Relaxed surfaces of ThN2Na2 (P-3m1)

Miller indices refer to the conventional cell with roughly a = 3.8 Å, c = 6.1 Å. A slab's termination, or an adsorbate's site, needn't be the most stable one. Unless it was free, the lattice is the bulk crystal's, which may come from another functional.

A (0001) slab (4 N, 4 Na and 2 Th atoms), relaxed in r2SCAN+rVV10:
10
Lattice="3.7958 0 0 -1.8979 3.2873 0 0 0 26.6759" pbc="T T F"
Na 0 2.192 7.752
N 1.898 1.096 8.993
Th 0 0 10.194
N 0 2.192 11.424
Na 1.898 1.096 12.601
Na 0 2.192 14.075
N 1.898 1.096 15.252
Th 0 0 16.481
N 0 2.192 17.683
Na 1.898 1.096 18.924

A (0001) slab (6 N, 6 Na and 3 Th atoms), relaxed in r2SCAN+rVV10 with the first 7 atoms held:
15
Lattice="3.7958 0 0 -1.8979 3.2873 0 0 0 32.9353" pbc="T T F"
Na 1.898 1.096 12.606
Na 0 2.192 14.069
N 1.898 1.096 15.242
Th 0 0 16.468
N 0 2.192 17.694
Na 1.898 1.096 18.866
Na 0 2.192 20.329
Na 0 2.192 7.752
N 1.898 1.096 8.993
Th 0 0 10.194
N 0 2.192 11.424
N 1.898 1.096 21.512
Th 0 0 22.741
N 0 2.192 23.943
Na 1.898 1.096 25.183
